Relaxed structures: F-43m InAs(111)A on P-3m1 Ge2Sb2Te5(0001)

4 cells of InAs(111)A on 4 of Ge2Sb2Te5(0001), with [1-10] along [11-20]; the film is strained by −1.4% and −1.4% in the plane and +1.0% along its normal. The learned potential PET-MAD placed the film on the substrate, for up to three pairs of terminations. DFT then relaxed up to 6 Å on each side of the interface, with the rest of the substrate held and the rest of the film rigid, and the same atoms of each slab alone.

The strained slab of F-43m InAs(111)A alone (28 As and 28 In atoms), relaxed in r2SCAN+rVV10:
56
Lattice="8.4865 0 0 -4.2433 7.3495 0 0 0 35.84" pbc="T T F"
As 6.375 0.927 6.623
In -0.162 2.6 6.555
In 4.419 2.628 6.553
As 0.31 5.125 6.625
As 3.881 5.166 6.62
In -2.139 5.971 6.554
As 2.133 1.276 6.677
In 6.361 1.269 9.29
In 0.005 4.963 9.291
In 4.214 4.973 9.286
In 2.12 1.282 9.361
As -2.136 3.737 10.23
As -0.012 0.059 10.258
As 4.246 0.053 10.258
As 2.112 3.74 10.258
In -0.009 0.055 12.88
In 4.234 0.055 12.88
In -2.131 3.73 12.88
In 2.113 3.73 12.88
As -0.009 2.505 13.795
As 4.234 2.505 13.795
As -2.131 6.18 13.795
As 2.113 6.18 13.795
In -0.009 2.505 16.43
In 4.234 2.505 16.43
In -2.131 6.179 16.43
In 2.113 6.179 16.43
As 2.113 1.28 17.345
As 6.356 1.28 17.345
As -0.009 4.955 17.345
As 4.234 4.955 17.345
In 2.113 1.28 19.98
In 6.356 1.28 19.98
In -0.009 4.955 19.98
In 4.234 4.955 19.98
As -0.009 0.055 20.896
As 4.234 0.055 20.896
As -2.13 3.73 20.896
As 2.113 3.73 20.896
In -0.009 0.055 23.531
In 4.234 0.055 23.531
In -2.131 3.73 23.531
In 2.113 3.73 23.531
As -0.01 2.502 24.377
As 4.241 2.5 24.382
As 2.113 6.184 24.366
As -2.131 6.18 24.596
In -0.159 2.416 26.977
In 4.414 2.402 26.973
In 2.103 6.344 26.961
In -2.128 6.193 27.357
As 2.131 1.402 27.928
As 4.136 4.9 27.923
As 0.091 4.893 27.964
As 6.378 1.252 28.232
In 2.148 3.721 29.297

The interface (28 As, 16 Ge, 28 In, 16 Sb and 40 Te atoms), relaxed in r2SCAN+rVV10:
128
Lattice="8.4865 0 0 -4.2433 7.3495 0 0 0 71.68" pbc="T T F"
Te 2.125 1.227 7.387
Te 6.368 1.227 7.387
Te 0.003 4.902 7.387
Te 4.247 4.902 7.387
Sb 0.006 0.004 9.093
Sb 4.249 0.004 9.093
Sb -2.116 3.679 9.093
Sb 2.127 3.679 9.093
Te 0.002 2.452 11.109
Te 4.245 2.452 11.109
Te -2.12 6.127 11.109
Te 2.124 6.127 11.109
Ge 2.122 1.225 12.768
Ge 6.365 1.225 12.768
Ge 0 4.9 12.768
Ge 4.243 4.9 12.768
Te 0 0 14.487
Te 4.243 0 14.487
Te -2.122 3.675 14.487
Te 2.122 3.675 14.487
Ge 0 2.45 16.206
Ge 4.243 2.45 16.206
Ge -2.122 6.125 16.206
Ge 2.122 6.125 16.206
Te 2.122 1.225 17.865
Te 6.365 1.225 17.865
Te 0 4.9 17.865
Te 4.243 4.9 17.865
Sb 0 0 19.895
Sb 4.243 0 19.895
Sb -2.122 3.675 19.895
Sb 2.122 3.675 19.895
Te 0 2.45 21.597
Te 4.243 2.45 21.597
Te -2.122 6.125 21.597
Te 2.122 6.125 21.597
Te 2.122 1.225 24.708
Te 6.365 1.225 24.708
Te 0 4.9 24.708
Te 4.243 4.9 24.708
Sb 0 0 26.41
Sb 4.243 0 26.41
Sb -2.122 3.675 26.41
Sb 2.122 3.675 26.41
Te 0 2.45 28.44
Te 4.243 2.45 28.44
Te -2.122 6.125 28.44
Te 2.122 6.125 28.44
Ge 2.122 1.225 30.099
Ge 6.365 1.225 30.099
Ge 0 4.9 30.099
Ge 4.243 4.9 30.099
Te 0 0 31.818
Te 4.243 0 31.818
Te -2.122 3.675 31.818
Te 2.122 3.675 31.818
Ge 0 2.45 33.536
Ge 4.243 2.45 33.536
Ge -2.122 6.125 33.536
Ge 2.122 6.125 33.536
Te 4.287 4.874 35.119
Te 6.368 1.242 35.166
Te 0.037 4.925 35.224
Te 2.105 1.216 35.307
Sb 0.012 0.005 37.099
Sb 6.276 3.646 37.113
Sb 2.014 3.752 37.403
Sb -0.038 7.29 37.391
Te 0.012 2.363 38.854
Te -2.182 6.13 38.859
Te 4.281 2.473 39.056
As 0.95 5.497 39.301
Te 3.106 6.682 39.955
In 2.285 1.327 41.199
In 0.295 5.068 42.043
In 4.33 5.123 42.244
In 6.612 1.145 42.263
As -1.919 3.765 42.65
As 4.263 0.197 42.807
As 2.316 3.602 42.792
As 0.467 0.24 42.99
In 4.47 0.111 45.447
In -1.881 3.783 45.379
In 2.357 3.77 45.44
In 0.251 0.114 45.565
As 0.239 2.558 46.374
As 4.482 2.558 46.374
As -1.883 6.232 46.374
As 2.36 6.232 46.374
In 0.239 2.558 49.009
In 4.482 2.558 49.009
In -1.883 6.232 49.009
In 2.36 6.232 49.009
As 2.36 1.333 49.925
As 6.604 1.333 49.925
As 0.239 5.007 49.925
As 4.482 5.007 49.925
In 2.36 1.333 52.56
In 6.604 1.333 52.56
In 0.239 5.007 52.56
In 4.482 5.007 52.56
As 0.239 0.108 53.475
As 4.482 0.108 53.475
As -1.883 3.783 53.475
As 2.36 3.783 53.475
In 0.239 0.108 56.11
In 4.482 0.108 56.11
In -1.883 3.782 56.11
In 2.36 3.782 56.11
As 0.239 2.558 57.025
As 4.482 2.558 57.025
As -1.883 6.232 57.025
As 2.36 6.232 57.025
In 0.238 2.556 59.651
In 4.481 2.567 59.657
In -1.895 6.22 59.658
In 2.375 6.22 59.657
As 4.483 5.002 60.549
As 2.375 1.317 60.579
As 6.588 1.319 60.579
As 0.239 5.023 60.584
In 1.98 1.549 63.18
In 7 1.563 63.172
In 0.242 4.558 63.181
In 4.486 5.006 63.173
As 0.24 0.032 64.376
As -1.943 3.818 64.376
As 2.429 3.816 64.371

The strained slab of F-43m InAs(111)A alone (28 As and 28 In atoms), relaxed in r2SCAN+rVV10:
56
Lattice="8.4865 0 0 -4.2433 7.3495 0 0 0 38.4" pbc="T T F"
As 2.378 6.259 6.954
In 6.639 1.114 8.639
In 0.479 5.141 8.639
In 4.28 5.163 8.641
As -1.867 3.81 9.286
In 2.423 1.335 9.684
As 0.228 0.111 9.935
As 2.386 3.847 9.936
As 4.594 0.079 9.963
In -1.852 3.797 12.206
In 0.274 0.126 12.535
In 2.39 3.79 12.536
In 4.505 0.126 12.554
As 0.269 2.572 13.378
As 4.512 2.572 13.378
As -1.853 6.247 13.378
As 2.39 6.247 13.378
In 0.269 2.572 16.013
In 4.512 2.572 16.013
In -1.853 6.247 16.013
In 2.39 6.247 16.013
As 2.39 1.347 16.928
As 6.634 1.347 16.928
As 0.269 5.022 16.928
As 4.512 5.022 16.928
In 2.39 1.347 19.563
In 6.633 1.347 19.563
In 0.269 5.022 19.563
In 4.512 5.022 19.563
As 0.269 0.122 20.479
As 4.512 0.122 20.479
As -1.853 3.797 20.479
As 2.39 3.797 20.479
In 0.269 0.122 23.114
In 4.512 0.122 23.114
In -1.853 3.797 23.114
In 2.39 3.797 23.114
As 0.269 2.572 24.029
As 4.512 2.572 24.029
As -1.853 6.247 24.029
As 2.39 6.247 24.029
In 0.268 2.571 26.654
In 4.511 2.582 26.66
In -1.865 6.234 26.661
In 2.405 6.235 26.661
As 2.405 1.332 27.583
As 6.618 1.334 27.582
As 0.269 5.038 27.588
As 4.513 5.016 27.552
In 2.01 1.564 30.184
In 7.03 1.577 30.175
In 0.272 4.572 30.184
In 4.515 5.021 30.177
As 0.27 0.047 31.38
As -1.913 3.832 31.38
As 2.459 3.831 31.375
